Relaxed surfaces of Ti2Si3 (Pmmn)

Miller indices refer to the conventional cell with roughly a = 3.5 Å, b = 3.6 Å, c = 11.4 Å. A slab's termination, or an adsorbate's site, needn't be the most stable one. Unless it was free, the lattice is the bulk crystal's, which may come from another functional.

A (112) slab (30 Si and 20 Ti atoms), relaxed in r2SCAN:
50
Lattice="5.0159 0 0 -0.0583 12.517 0 0 0 25.1401" pbc="T T F"
Si 3.76 2.829 7.266
Si 0.099 0.916 7.681
Ti 1.317 3.286 7.748
Ti 2.603 0.387 7.779
Si -0.004 7.717 7.919
Si 1.273 10.513 7.909
Si 3.788 10.525 7.931
Si 1.311 5.775 8.329
Ti 3.82 5.159 8.409
Ti 2.52 8.187 8.409
Si 1.294 1.737 9.688
Ti 3.818 2.302 9.866
Ti 0.028 11.851 9.965
Si 3.804 9.519 10.24
Si 2.535 12.326 10.205
Si 2.534 6.545 10.303
Si 1.298 9.536 10.251
Ti 1.313 4.17 10.62
Ti 0.049 7.175 10.574
Si 3.824 4.667 10.885
Si 3.843 0.798 11.979
Ti 1.34 1.307 12.189
Ti 2.547 10.822 12.263
Si 0.036 11.382 12.502
Si 0.081 5.614 12.638
Si 1.307 8.481 12.559
Si 3.825 8.514 12.581
Ti 2.585 6.173 12.877
Ti 3.851 3.171 12.951
Si 1.348 3.681 13.161
Si 1.309 12.329 14.255
Ti 3.877 0.309 14.52
Ti 0.068 9.82 14.566
Si 2.598 10.45 14.837
Si 2.597 4.669 14.935
Si 1.329 7.476 14.9
Si 3.835 7.459 14.889
Ti 0.089 5.144 15.175
Ti 1.372 2.176 15.274
Si 3.897 2.742 15.452
Ti 2.612 8.808 16.731
Ti 1.312 11.837 16.731
Si 3.821 11.22 16.811
Si 1.344 6.47 17.209
Si 3.859 6.482 17.231
Si 0.12 9.278 17.221
Ti 3.873 1.193 17.393
Ti 2.588 4.091 17.361
Si 0.076 3.562 17.459
Si 1.431 1.649 17.874

A (001) slab (6 Si and 4 Ti atoms), relaxed in r2SCAN with the first 3 atoms held:
10
Lattice="3.5261 0 0 0 3.5673 0 0 0 24.6152" pbc="T T F"
Ti 2.645 2.675 11.958
Si 0.882 0.892 12.594
Si 0.882 2.675 14.147
Si 2.645 2.675 7.525
Ti 0.882 0.892 7.987
Si 2.645 0.892 9.974
Si 0.882 2.675 9.96
Ti 2.645 0.892 14.671
Ti 0.882 2.675 16.741
Si 2.645 0.892 17.255

A (111) slab (60 Si and 40 Ti atoms), relaxed in r2SCAN:
100
Lattice="5.0159 0 0 -0.0583 23.4784 0 0 0 26.9545" pbc="T T F"
Si 1.315 10.648 7.598
Si 3.839 10.646 7.595
Si 2.523 8.01 7.92
Si -0.002 19.57 7.861
Si 1.274 3.097 8.14
Si 3.759 14.7 8.128
Ti 2.529 20.075 8.223
Ti 0.05 8.521 8.313
Ti 3.847 3.633 8.537
Ti 1.294 15.215 8.509
Si 1.318 17.753 8.616
Si 3.848 6.174 8.699
Si 0.075 12.866 8.846
Ti 3.822 17.188 8.826
Si 2.633 1.299 8.889
Ti 1.337 5.594 8.863
Ti 0.128 0.763 9.079
Ti 2.574 12.343 9.072
Si 3.837 21.921 9.543
Si 1.313 21.925 9.594
Si 1.316 10.116 9.948
Si 3.822 10.131 9.953
Si 2.543 18.945 10.41
Si 0.048 7.276 10.511
Ti 0.06 19.613 10.544
Si 3.831 2.454 10.72
Ti 2.574 7.918 10.66
Si 1.26 14.097 10.717
Ti 1.341 3.034 10.794
Ti 3.792 14.704 10.802
Ti 3.85 5.003 11.231
Ti 1.32 16.665 11.173
Si 3.836 17.214 11.342
Ti 2.63 0.111 11.391
Si 1.346 5.532 11.397
Ti 0.06 11.813 11.522
Si 0.124 0.68 11.566
Si 2.578 12.385 11.645
Si 1.33 21.341 12.092
Si 3.839 21.368 12.09
Si 1.331 9.592 12.391
Si 3.836 9.57 12.382
Si 0.089 18.514 12.854
Si 2.605 6.78 12.969
Ti 2.601 19.12 12.975
Si 1.375 1.941 13.14
Ti 0.098 7.383 13.119
Si 3.84 13.671 13.186
Ti 3.889 2.478 13.256
Ti 1.339 14.209 13.285
Ti 1.36 4.44 13.698
Ti 3.852 16.188 13.669
Si 3.874 4.977 13.815
Si 1.351 16.725 13.768
Ti 0.077 23.013 13.835
Si 2.643 0.138 13.986
Ti 2.59 11.276 13.98
Si 0.086 11.883 14.1
Si 1.355 20.826 14.572
Si 3.859 20.804 14.563
Si 1.352 9.028 14.864
Si 3.86 9.055 14.862
Si 2.613 18.011 15.309
Si 0.109 6.237 15.388
Ti 0.114 18.583 15.433
Si 3.903 1.385 15.557
Ti 2.619 6.807 15.564
Si 1.354 13.182 15.612
Ti 1.399 1.915 15.724
Ti 3.871 13.731 15.782
Ti 3.908 3.884 16.16
Si 1.418 4.464 16.234
Ti 1.398 15.692 16.153
Si 3.931 16.299 16.238
Ti 2.617 22.478 16.295
Ti 0.115 10.783 16.411
Si 0.126 23.12 16.444
Si 2.647 11.451 16.545
Si 1.369 20.265 17.002
Si 3.875 20.281 17.007
Si 1.354 8.475 17.411
Si 3.878 8.471 17.36
Ti 0.105 6.155 17.876
Ti 2.617 18.053 17.882
Ti 3.912 1.323 18.091
Si 2.616 5.619 18.066
Ti 1.369 13.208 18.129
Si 0.1 17.53 18.108
Si 1.401 0.744 18.256
Si 3.872 12.644 18.339
Ti 1.401 3.284 18.418
Ti 3.896 15.181 18.446
Ti 0.125 21.875 18.642
Ti 2.662 10.321 18.731
Si 3.975 3.821 18.815
Si 1.431 15.696 18.826
Si 2.667 22.386 19.035
Si 0.177 10.826 19.094
Si 3.876 19.748 19.356
Si 1.352 19.75 19.36

A (110) slab (30 Si and 20 Ti atoms), relaxed in r2SCAN with the first 20 atoms held:
50
Lattice="5.0159 0 0 0 11.4682 0 0 0 25.9849" pbc="T T F"
Ti 0.073 1.987 11.112
Si 2.581 2.622 11.112
Si 0.073 8.846 11.112
Ti 2.581 9.482 11.112
Si 1.341 0.012 12.366
Si 3.849 4.175 12.366
Ti 1.341 4.723 12.366
Ti 3.849 6.745 12.366
Si 1.341 7.293 12.366
Si 3.849 11.456 12.366
Ti 2.61 1.987 13.619
Si 0.102 2.622 13.619
Si 2.61 8.846 13.619
Ti 0.102 9.482 13.619
Si 3.878 0.012 14.873
Si 1.37 4.175 14.873
Ti 3.878 4.723 14.873
Ti 1.37 6.745 14.873
Si 3.878 7.293 14.873
Si 1.37 11.456 14.873
Si 3.754 4.145 7.24
Si 1.247 7.324 7.24
Si 3.864 0.007 7.474
Ti 1.297 4.801 7.503
Ti 3.805 6.667 7.503
Si 1.356 11.461 7.474
Si 0.095 2.518 8.305
Si 2.603 8.95 8.305
Ti 2.592 2.007 8.608
Ti 0.084 9.461 8.608
Si 3.831 0.007 9.89
Si 1.255 4.107 9.877
Ti 3.794 4.754 9.856
Ti 1.286 6.714 9.856
Si 3.763 7.361 9.877
Si 1.323 11.462 9.89
Ti 0.131 2.024 16.082
Si 2.667 2.668 16.103
Si 0.159 8.8 16.103
Ti 2.639 9.445 16.082
Ti 1.393 4.675 17.328
Ti 3.901 6.794 17.328
Si 1.38 0.009 17.46
Si 3.888 11.459 17.46
Si 3.9 4.221 17.605
Si 1.392 7.247 17.605
Ti 2.68 2.027 18.477
Ti 0.172 9.441 18.477
Si 0.189 2.578 18.716
Si 2.697 8.89 18.716

A (113) slab (30 Si and 20 Ti atoms), relaxed in r2SCAN:
50
Lattice="5.0159 0 0 2.4205 13.7157 0 0 0 25.171" pbc="T T F"
Si 1.218 3.628 7.457
Ti 5.069 1.201 7.576
Si 2.552 1.674 7.585
Ti 3.784 3.938 8.032
Si 2.433 12.415 7.952
Si 2.446 8.213 8.91
Ti 1.272 5.676 9.007
Si 3.781 6.269 9.031
Si 3.758 10.912 9.362
Si 6.207 10.903 9.388
Ti 4.979 8.603 9.464
Ti 4.994 13.325 9.472
Si 3.726 2.102 9.693
Si 0.062 0.202 9.889
Ti 1.241 2.597 9.935
Ti 3.781 4.307 11.015
Si 5.002 6.699 11.125
Si 1.279 4.751 11.364
Ti 2.52 7.252 11.441
Si 3.772 9.599 11.55
Si 6.272 9.577 11.539
Ti 2.505 11.909 11.577
Si 1.347 0.719 11.77
Si 5.011 12.414 11.895
Ti 3.837 1.18 12.046
Ti 1.295 2.906 13.125
Si 2.542 5.388 13.276
Si 3.786 3.368 13.401
Ti 5.048 5.893 13.594
Si 3.78 8.203 13.621
Si 6.296 8.226 13.632
Ti 5.033 10.551 13.73
Si 6.274 13.052 13.807
Si 2.551 11.103 14.046
Ti 3.772 13.495 14.156
Ti 3.892 1.49 15.236
Si 5.071 3.885 15.282
Si 1.407 1.984 15.478
Ti 2.559 4.478 15.699
Ti 2.574 9.199 15.707
Si 1.346 6.899 15.783
Si 3.795 6.891 15.809
Si 3.772 11.534 16.14
Ti 6.281 12.127 16.164
Si 5.107 9.59 16.261
Ti 1.348 0.149 17.139
Si 5.12 5.387 17.219
Si 2.58 2.413 17.586
Ti 5.079 2.886 17.595
Si 3.914 0.459 17.714
